Relaxed structures: Pd3Ni

One point defect at a time was put into Pd3Ni: Ni vacancy; Pd-on-Ni antisite; N interstitial. The perfect cell has 32 atoms. Its lattice was held, and the atoms relaxed.

A neutral Ni vacancy in Pd3Ni (P4/mmm), 32-atom cell, spin-polarized, relaxed in r2SCAN:
{"group": "I4/mmm", "cell": {"a": 7.774, "c": 14.772}, "sites": [["Ni", "2b", 0, 0, 0.5], ["Ni", "4c", 0, 0.5, 0], ["Ni", "8h", 0.2473, 0.2473, 0.5], ["Pd", "4d", 0, 0.5, 0.25], ["Pd", "4e", 0, 0, 0.2486], ["Pd", "8f", 0.25, 0.25, 0.25], ["Pd", "16n", 0, 0.2459, 0.1105], ["Pd", "16n", 0, 0.2514, 0.3853]]}

A neutral Ni vacancy in Pd3Ni (P4/mmm), 32-atom cell, spin-polarized, relaxed in PBEsol:
{"group": "I4/mmm", "cell": {"a": 7.682, "c": 14.76}, "sites": [["Ni", "2b", 0, 0, 0.5], ["Ni", "4c", 0, 0.5, 0], ["Ni", "8h", 0.2453, 0.2453, 0.5], ["Pd", "4d", 0, 0.5, 0.25], ["Pd", "4e", 0, 0, 0.248], ["Pd", "8f", 0.25, 0.25, 0.25], ["Pd", "16n", 0, 0.2459, 0.1112], ["Pd", "16n", 0, 0.2513, 0.3836]]}

A neutral Pd-on-Ni antisite in Pd3Ni (P4/mmm), 32-atom cell, spin-polarized, relaxed in r2SCAN:
{"group": "I4/mmm", "cell": {"a": 7.774, "c": 14.772}, "sites": [["Ni", "2b", 0, 0, 0.5], ["Ni", "4c", 0, 0.5, 0], ["Ni", "8h", 0.2493, 0.2493, 0], ["Pd", "2a", 0, 0, 0], ["Pd", "4d", 0, 0.5, 0.25], ["Pd", "4e", 0, 0, 0.2502], ["Pd", "8f", 0.25, 0.25, 0.25], ["Pd", "16n", 0, 0.2488, 0.3865], ["Pd", "16n", 0, 0.2553, 0.1172]]}

A neutral Pd-on-Ni antisite in Pd3Ni (P4/mmm), 32-atom cell, spin-polarized, relaxed in PBEsol:
{"group": "I4/mmm", "cell": {"a": 7.682, "c": 14.76}, "sites": [["Ni", "2b", 0, 0, 0.5], ["Ni", "4c", 0, 0.5, 0], ["Ni", "8h", 0.2497, 0.2497, 0], ["Pd", "2a", 0, 0, 0], ["Pd", "4d", 0, 0.5, 0.25], ["Pd", "4e", 0, 0, 0.2501], ["Pd", "8f", 0.25, 0.25, 0.25], ["Pd", "16n", 0, 0.2488, 0.3852], ["Pd", "16n", 0, 0.2547, 0.1181]]}

A neutral N interstitial in Pd3Ni (P4/mmm), 32-atom cell, spin-polarized, relaxed in r2SCAN:
{"group": "I4/mmm", "cell": {"a": 7.774, "c": 14.772}, "sites": [["N", "2b", 0, 0, 0.5], ["Ni", "8i", 0, 0.2478, 0], ["Ni", "8j", 0, 0.2402, 0.5], ["Pd", "4e", 0, 0, 0.1143], ["Pd", "4e", 0, 0, 0.3659], ["Pd", "8g", 0, 0.5, 0.1105], ["Pd", "16m", 0.2482, 0.2482, 0.1148], ["Pd", "16n", 0, 0.2555, 0.2471]]}

A neutral N interstitial in Pd3Ni (P4/mmm), 32-atom cell, spin-polarized, relaxed in PBEsol:
{"group": "I4/mmm", "cell": {"a": 7.682, "c": 14.76}, "sites": [["N", "2b", 0, 0, 0.5], ["Ni", "8i", 0, 0.2472, 0], ["Ni", "8j", 0, 0.2411, 0.5], ["Pd", "4e", 0, 0, 0.1157], ["Pd", "4e", 0, 0, 0.3673], ["Pd", "8g", 0, 0.5, 0.1118], ["Pd", "16m", 0.2477, 0.2477, 0.1162], ["Pd", "16n", 0, 0.2549, 0.2477]]}
